Relaxed structures: Im-3m Li(100) on P4/mmm Ba2Nb5O9(001)

13 cells of Li(100) on 9 of Ba2Nb5O9(001), with [032] along [100]; the film is strained by −0.2% and −0.2% in the plane and +0.5% along its normal. The learned potential PET-MAD placed the film on the substrate, for up to three pairs of terminations. DFT then relaxed up to 6 Å on each side of the interface, with the rest of the substrate held and the rest of the film rigid, and the same atoms of each slab alone.

The interface (Ba18Li91Nb45O81), relaxed in r2SCAN+rVV10:
235
Lattice="12.5041 0 0 0 12.5041 0 0 0 34.56" pbc="T T F"
O 2.078 2.077 6.636
O 6.246 2.077 6.636
O 10.414 2.077 6.636
O 2.078 6.245 6.636
O 6.246 6.245 6.636
O 10.414 6.245 6.636
O 2.078 10.414 6.636
O 6.246 10.414 6.636
O 10.414 10.414 6.636
Ba 0.007 4.166 6.768
Ba 4.176 4.166 6.768
Ba 8.344 4.166 6.768
Ba 0.007 8.334 6.768
Ba 4.176 8.334 6.768
Ba 8.344 8.334 6.768
Ba 0.007 12.502 6.768
Ba 4.176 12.502 6.768
Ba 8.344 12.502 6.768
O -0.001 2.082 8.597
Nb 2.084 2.082 8.614
O 4.167 2.082 8.597
Nb 6.252 2.082 8.614
O 8.335 2.082 8.597
Nb 10.42 2.082 8.614
O 2.086 4.165 8.597
O 6.254 4.165 8.597
O 10.422 4.165 8.597
O -0.001 6.25 8.597
Nb 2.084 6.25 8.614
O 4.167 6.25 8.597
Nb 6.252 6.25 8.614
O 8.335 6.25 8.597
Nb 10.42 6.25 8.614
O 2.086 8.332 8.597
O 6.254 8.332 8.597
O 10.422 8.332 8.597
O -0.001 10.418 8.597
Nb 2.084 10.418 8.614
O 4.167 10.418 8.597
Nb 6.252 10.418 8.614
O 8.335 10.418 8.597
Nb 10.42 10.418 8.614
O 2.086 12.501 8.597
O 6.254 12.501 8.597
O 10.422 12.501 8.597
O 2.082 2.081 10.587
O 6.25 2.081 10.587
O 10.418 2.081 10.587
O 2.082 6.249 10.587
O 6.25 6.249 10.587
O 10.418 6.249 10.587
O 2.082 10.417 10.587
O 6.25 10.417 10.587
O 10.418 10.417 10.587
Ba 0.001 -0.001 10.736
Ba 4.169 -0.001 10.736
Ba 8.337 -0.001 10.736
Ba 0.001 4.167 10.736
Ba 4.169 4.167 10.736
Ba 8.337 4.167 10.736
Ba 0.001 8.335 10.736
Ba 4.169 8.335 10.736
Ba 8.337 8.335 10.736
O 2.081 0 12.64
O 6.253 0.004 12.634
O 10.427 0.002 12.58
O 0.007 2.09 12.638
O 8.336 2.091 12.627
O 6.25 4.166 12.642
O 10.425 4.168 12.647
O 4.163 6.245 12.637
O 8.335 6.245 12.636
O 12.502 6.244 12.647
O 2.082 8.332 12.637
O 6.245 8.331 12.621
O 10.423 8.325 12.627
O 0.005 10.413 12.621
O 4.165 10.413 12.637
O 8.332 10.415 12.577
O 4.168 2.094 12.653
O 2.084 4.165 12.65
Nb 10.421 10.415 12.748
Nb 2.088 2.085 12.777
Nb 6.252 2.088 12.771
Nb 10.425 2.087 12.762
Nb 2.08 6.246 12.779
Nb 6.247 6.247 12.772
Nb 10.419 6.245 12.773
Nb 2.085 10.417 12.769
Nb 6.248 10.419 12.756
Nb 2.103 0.005 14.741
Nb 6.241 0.004 14.735
Nb 0.003 2.079 14.735
Nb 8.345 2.083 14.721
Nb 6.251 4.171 14.744
Nb 0.004 6.245 14.744
Nb 4.16 6.249 14.733
Nb 8.329 6.249 14.729
Nb 2.078 8.322 14.731
Nb 6.243 8.33 14.713
Nb 10.414 8.338 14.723
Nb 4.171 10.438 14.743
Nb 8.341 10.422 14.666
Nb 12.494 10.416 14.717
Nb 10.425 12.501 14.668
O 4.172 0.001 14.819
Nb 4.172 2.068 14.76
Nb 2.086 4.17 14.751
Nb 10.422 4.157 14.751
O 8.345 -0.001 14.857
O 0.002 4.162 14.94
O 4.168 4.169 14.928
O 8.337 4.166 14.928
O 4.16 8.333 14.904
O 8.328 8.335 14.888
O 12.496 8.33 14.92
O 0.003 12.499 14.885
Nb 10.391 10.437 16.749
Nb 6.26 10.452 16.741
Nb 10.443 2.046 16.783
Nb 2.128 2.051 16.812
Nb 6.258 2.06 16.801
Nb 2.065 6.251 16.828
Nb 6.232 6.269 16.797
Nb 10.396 6.251 16.818
Nb 2.104 10.436 16.764
O 8.333 10.425 16.792
O 10.415 12.488 16.81
O 0.019 2.04 16.924
O 4.193 2.146 16.922
O 8.36 2.056 16.89
O 10.428 4.149 16.916
O 2.083 4.156 16.942
O 6.257 4.172 16.918
O 4.152 6.27 16.93
O 8.311 6.268 16.901
O 12.483 6.257 16.931
O 2.065 8.344 16.914
O 10.371 8.349 16.896
O 6.253 8.363 16.889
O 4.176 10.358 16.879
O 12.496 10.418 16.875
O 2.015 12.492 16.893
O 6.38 12.5 16.889
Li 0.011 4.139 17.04
Li 4.17 4.172 17.033
Li 8.337 4.154 17.021
Li 4.143 8.348 16.975
Li 12.471 8.334 16.988
Li 8.303 8.395 16.96
Li 8.401 12.453 16.984
Li 12.472 12.477 16.988
Li 8.427 2.045 18.795
Li 8.243 6.269 18.819
Li 6.183 8.486 18.824
Li 10.221 8.457 18.828
Li 0.002 10.372 18.761
Li 4.192 10.577 18.76
Li 6.391 12.425 18.788
Li 2.248 12.455 18.794
Li 0.054 1.902 18.916
Li 4.274 1.966 18.868
Li 10.428 4.111 18.858
Li 6.287 4.197 18.884
Li 12.431 6.291 18.909
Li 2.004 8.418 18.907
Li 2.092 4.124 18.967
Li 4.145 6.353 18.959
Li 10.217 11.492 19.819
Li 7.796 10.112 20.544
Li 10.402 1.511 20.724
Li 10.142 6.299 20.677
Li 6.686 2.011 20.752
Li 8.446 4.17 20.833
Li 2.428 1.79 20.918
Li 1.806 6.379 20.908
Li 6.401 6.904 20.912
Li 11.722 8.667 21.011
Li 0.987 11.297 21.044
Li 12.3 3.826 21.071
Li 4.456 4.371 21.101
Li 3.652 9.181 21.069
Li 5.124 12.038 21.127
Li 7.886 0.176 22.881
Li 0.191 1.138 22.881
Li 5.001 2.1 22.881
Li 9.81 3.062 22.881
Li 2.115 4.024 22.881
Li 6.924 4.986 22.881
Li 11.734 5.948 22.881
Li 4.039 6.91 22.881
Li 8.848 7.871 22.881
Li 1.153 8.833 22.881
Li 5.962 9.795 22.881
Li 10.772 10.757 22.881
Li 3.077 11.719 22.881
Li 10.289 0.659 24.572
Li 2.594 1.621 24.572
Li 7.403 2.583 24.572
Li 12.213 3.545 24.572
Li 4.518 4.507 24.572
Li 9.327 5.469 24.572
Li 1.632 6.431 24.572
Li 6.441 7.392 24.572
Li 11.251 8.354 24.572
Li 3.556 9.316 24.572
Li 8.365 10.278 24.572
Li 0.67 11.24 24.572
Li 5.48 12.202 24.572
Li 7.884 0.182 26.256
Li 0.189 1.144 26.256
Li 4.999 2.106 26.256
Li 9.808 3.068 26.256
Li 2.113 4.03 26.256
Li 6.922 4.992 26.256
Li 11.732 5.954 26.256
Li 4.037 6.915 26.256
Li 8.846 7.877 26.256
Li 1.151 8.839 26.256
Li 5.96 9.801 26.256
Li 10.77 10.763 26.256
Li 3.075 11.725 26.256
Li 10.286 0.665 28.114
Li 2.591 1.627 28.114
Li 7.401 2.589 28.114
Li 12.21 3.55 28.114
Li 4.515 4.512 28.114
Li 9.324 5.474 28.114
Li 1.63 6.436 28.114
Li 6.439 7.398 28.114
Li 11.248 8.36 28.114
Li 3.553 9.322 28.114
Li 8.363 10.283 28.114
Li 0.668 11.245 28.114
Li 5.477 12.207 28.114

The strained slab of Im-3m Li(100) alone (Li91), relaxed in r2SCAN+rVV10:
91
Lattice="12.5041 0 0 0 12.5041 0 0 0 24" pbc="T T F"
Li 10.266 0.601 6.776
Li 2.586 1.583 6.784
Li 7.387 2.541 6.787
Li 12.196 3.5 6.769
Li 4.498 4.469 6.794
Li 9.309 5.429 6.786
Li 1.625 6.39 6.782
Li 6.423 7.348 6.8
Li 11.241 8.316 6.773
Li 3.544 9.271 6.79
Li 8.34 10.213 6.807
Li 0.667 11.198 6.785
Li 5.468 12.161 6.785
Li 7.873 0.129 8.642
Li 0.178 1.098 8.629
Li 4.989 2.05 8.639
Li 9.798 3.011 8.633
Li 2.095 3.976 8.636
Li 6.913 4.94 8.639
Li 11.721 5.902 8.626
Li 4.019 6.868 8.642
Li 8.849 7.832 8.632
Li 1.135 8.791 8.638
Li 5.939 9.757 8.647
Li 10.759 10.708 8.635
Li 3.066 11.675 8.639
Li 10.281 0.609 10.326
Li 2.582 1.573 10.321
Li 7.395 2.533 10.322
Li 12.202 3.492 10.32
Li 4.505 4.453 10.314
Li 9.319 5.418 10.313
Li 1.619 6.381 10.319
Li 6.432 7.342 10.311
Li 11.244 8.303 10.323
Li 3.541 9.267 10.319
Li 8.356 10.227 10.321
Li 0.659 11.191 10.322
Li 5.467 12.154 10.322
Li 7.875 0.125 11.998
Li 0.181 1.087 11.998
Li 4.99 2.048 11.998
Li 9.799 3.01 11.998
Li 2.104 3.972 11.998
Li 6.914 4.934 11.998
Li 11.723 5.896 11.998
Li 4.028 6.858 11.998
Li 8.837 7.819 11.998
Li 1.143 8.781 11.998
Li 5.952 9.743 11.998
Li 10.761 10.705 11.998
Li 3.066 11.667 11.998
Li 10.278 0.608 13.689
Li 2.583 1.569 13.689
Li 7.393 2.531 13.689
Li 12.202 3.493 13.689
Li 4.507 4.455 13.689
Li 9.316 5.417 13.689
Li 1.622 6.379 13.689
Li 6.431 7.34 13.689
Li 11.24 8.302 13.689
Li 3.545 9.264 13.689
Li 8.355 10.226 13.689
Li 0.66 11.188 13.689
Li 5.469 12.15 13.689
Li 7.874 0.131 15.373
Li 0.179 1.093 15.373
Li 4.988 2.054 15.373
Li 9.797 3.016 15.373
Li 2.103 3.978 15.373
Li 6.912 4.94 15.373
Li 11.721 5.902 15.373
Li 4.026 6.864 15.373
Li 8.835 7.825 15.373
Li 1.141 8.787 15.373
Li 5.95 9.749 15.373
Li 10.759 10.711 15.373
Li 3.064 11.673 15.373
Li 10.276 0.613 17.231
Li 2.581 1.575 17.231
Li 7.39 2.537 17.231
Li 12.199 3.498 17.231
Li 4.505 4.46 17.231
Li 9.314 5.422 17.231
Li 1.619 6.384 17.231
Li 6.428 7.346 17.231
Li 11.238 8.308 17.231
Li 3.543 9.27 17.231
Li 8.352 10.232 17.231
Li 0.657 11.193 17.231
Li 5.466 12.155 17.231

The interface (Ba18Li91Nb45O81), relaxed in r2SCAN+rVV10:
235
Lattice="12.5041 0 0 0 12.5041 0 0 0 36" pbc="T T F"
O 2.082 0.002 6.508
O 6.25 0.002 6.508
O 10.418 0.002 6.508
O 0.001 2.089 6.511
O 4.169 2.089 6.511
O 8.337 2.089 6.511
O 2.082 4.17 6.508
O 6.25 4.17 6.508
O 10.418 4.17 6.508
O 0.001 6.257 6.511
O 4.169 6.257 6.511
O 8.337 6.257 6.511
O 2.082 8.338 6.508
O 6.25 8.338 6.508
O 10.418 8.338 6.508
O 0.001 10.425 6.511
O 4.169 10.425 6.511
O 8.337 10.425 6.511
Nb 2.091 2.091 6.625
Nb 6.259 2.091 6.625
Nb 10.427 2.091 6.625
Nb 2.091 6.259 6.625
Nb 6.259 6.259 6.625
Nb 10.427 6.259 6.625
Nb 2.091 10.427 6.625
Nb 6.259 10.427 6.625
Nb 10.427 10.427 6.625
Nb 0.001 2.083 8.565
Nb 4.169 2.083 8.565
Nb 8.337 2.083 8.565
Nb 2.087 4.161 8.566
Nb 6.255 4.161 8.566
Nb 10.423 4.161 8.566
Nb 0.001 6.251 8.565
Nb 4.169 6.251 8.565
Nb 8.337 6.251 8.565
Nb 2.087 8.329 8.566
Nb 6.255 8.329 8.566
Nb 10.423 8.329 8.566
Nb 0.001 10.419 8.565
Nb 4.169 10.419 8.565
Nb 8.337 10.419 8.565
Nb 2.087 12.497 8.566
Nb 6.255 12.497 8.566
Nb 10.423 12.497 8.566
O 0.002 -0.001 8.672
O 4.17 -0.001 8.672
O 8.338 -0.001 8.672
O 0.002 4.167 8.672
O 4.17 4.167 8.672
O 8.338 4.167 8.672
O 0.002 8.335 8.672
O 4.17 8.335 8.672
O 8.338 8.335 8.672
Nb 2.086 2.085 10.624
Nb 6.254 2.085 10.624
Nb 10.422 2.085 10.624
Nb 2.086 6.253 10.624
Nb 6.254 6.253 10.624
Nb 10.422 6.253 10.624
Nb 2.086 10.421 10.624
Nb 6.254 10.421 10.624
Nb 10.422 10.421 10.624
O 2.084 0 10.736
O 6.252 0 10.736
O 10.42 0 10.736
O 0 2.084 10.736
O 4.168 2.084 10.736
O 8.336 2.084 10.736
O 2.084 4.168 10.736
O 6.252 4.168 10.736
O 10.42 4.168 10.736
O 0 6.252 10.736
O 4.168 6.252 10.736
O 8.336 6.252 10.736
O 2.084 8.336 10.736
O 6.252 8.336 10.736
O 10.42 8.336 10.736
O 0 10.42 10.736
O 4.168 10.42 10.736
O 8.336 10.42 10.736
Ba 0.001 0.008 12.611
Ba 4.171 0.003 12.613
Ba 8.341 0.004 12.613
Ba 0 4.166 12.613
Ba 4.169 4.165 12.61
Ba 8.339 4.163 12.613
Ba 0 8.336 12.607
Ba 4.17 8.338 12.599
Ba 8.34 8.336 12.606
O 6.254 6.236 12.749
O 2.084 2.093 12.773
O 6.258 2.076 12.77
O 10.422 2.087 12.777
O 2.072 6.25 12.756
O 10.418 6.247 12.766
O 2.089 10.441 12.755
O 6.264 10.427 12.756
O 10.428 10.429 12.761
Nb 2.092 2.09 14.731
O 4.173 2.081 14.742
Nb 6.257 2.076 14.727
Nb 10.42 2.088 14.737
O 4.163 6.25 14.71
Nb 6.253 6.248 14.699
O 8.33 6.245 14.738
Nb 10.419 6.248 14.72
Nb 2.084 6.259 14.709
O 12.498 6.254 14.748
O 6.262 8.328 14.695
O 10.423 8.337 14.731
O 2.08 8.35 14.696
O 0.008 10.431 14.734
Nb 2.084 10.429 14.706
O 4.181 10.431 14.73
Nb 6.268 10.42 14.708
O 8.35 10.421 14.733
Nb 10.426 10.427 14.715
O 2.091 0.009 14.754
O 10.424 0.005 14.758
O 0.004 2.093 14.761
O 8.339 2.079 14.76
O 2.085 4.182 14.761
O 6.254 4.159 14.751
O 10.417 4.171 14.755
O 6.263 12.492 14.757
Ba 4.17 8.352 16.528
Ba 0.021 0.019 16.612
Ba 0.003 4.192 16.618
Ba 4.169 4.172 16.607
Ba 8.321 4.168 16.633
Ba 8.351 8.316 16.589
Ba 12.501 8.349 16.587
Ba 4.178 12.487 16.631
Ba 8.349 12.484 16.642
O 6.24 2.05 16.719
O 2.108 2.105 16.73
O 10.42 2.097 16.734
O 2.089 6.349 16.699
O 6.207 6.277 16.682
O 10.389 6.269 16.721
O 6.293 10.336 16.699
O 2.106 10.393 16.697
O 10.437 10.402 16.709
Li 6.018 6.348 18.482
Li 2.108 6.561 18.535
Li 6.332 10.1 18.526
Li 2.2 10.331 18.527
Li 10.525 10.412 18.538
Li 6.239 1.977 18.554
Li 10.443 2.101 18.599
Li 2.125 2.178 18.593
Li 10.333 6.293 18.584
Li 0.322 11.735 20.237
Li 6.966 4.499 20.293
Li 0.581 4.927 20.283
Li 3.622 4.931 20.308
Li 4.394 8.179 20.42
Li 4.55 11.286 20.357
Li 12.007 7.864 20.525
Li 7.282 11.91 20.479
Li 7.672 7.173 20.602
Li 8.244 1.981 20.845
Li 0.072 2.207 20.789
Li 10.046 4.437 20.793
Li 9.173 9.528 20.796
Li 10.309 12.434 20.756
Li 2.808 0.679 20.963
Li 4.988 2.601 20.951
Li 1.871 9.7 21.267
Li 2.048 7.021 22.158
Li 6.518 9.275 22.332
Li 2.536 3.236 22.539
Li 5.149 5.94 22.476
Li 9.725 6.871 22.58
Li 11.498 9.963 22.578
Li 5.866 0.827 22.726
Li 10.531 2.083 22.786
Li 0.841 0.113 22.908
Li 7.698 3.978 22.907
Li 12.317 4.914 22.893
Li 3.827 10.802 22.952
Li 8.653 11.71 22.952
Li 3.337 0.63 24.483
Li 8.146 1.592 24.483
Li 0.451 2.554 24.483
Li 5.26 3.515 24.483
Li 10.07 4.477 24.483
Li 2.375 5.439 24.483
Li 7.184 6.401 24.483
Li 11.993 7.363 24.483
Li 4.299 8.325 24.483
Li 9.108 9.287 24.483
Li 1.413 10.248 24.483
Li 6.222 11.21 24.483
Li 11.032 12.172 24.483
Li 0.93 0.151 26.175
Li 5.739 1.113 26.175
Li 10.549 2.075 26.175
Li 2.854 3.036 26.175
Li 7.663 3.998 26.175
Li 12.472 4.96 26.175
Li 4.778 5.922 26.175
Li 9.587 6.884 26.175
Li 1.892 7.846 26.175
Li 6.701 8.807 26.175
Li 11.511 9.769 26.175
Li 3.816 10.731 26.175
Li 8.625 11.693 26.175
Li 3.335 0.636 27.859
Li 8.144 1.598 27.859
Li 0.449 2.559 27.859
Li 5.258 3.521 27.859
Li 10.068 4.483 27.859
Li 2.373 5.445 27.859
Li 7.182 6.407 27.859
Li 11.992 7.369 27.859
Li 4.297 8.331 27.859
Li 9.106 9.293 27.859
Li 1.411 10.254 27.859
Li 6.22 11.216 27.859
Li 11.03 12.178 27.859
Li 0.928 0.156 29.716
Li 5.737 1.118 29.716
Li 10.546 2.08 29.716
Li 2.851 3.042 29.716
Li 7.661 4.004 29.716
Li 12.47 4.966 29.716
Li 4.775 5.927 29.716
Li 9.584 6.889 29.716
Li 1.889 7.851 29.716
Li 6.699 8.813 29.716
Li 11.508 9.775 29.716
Li 3.813 10.737 29.716
Li 8.622 11.699 29.716
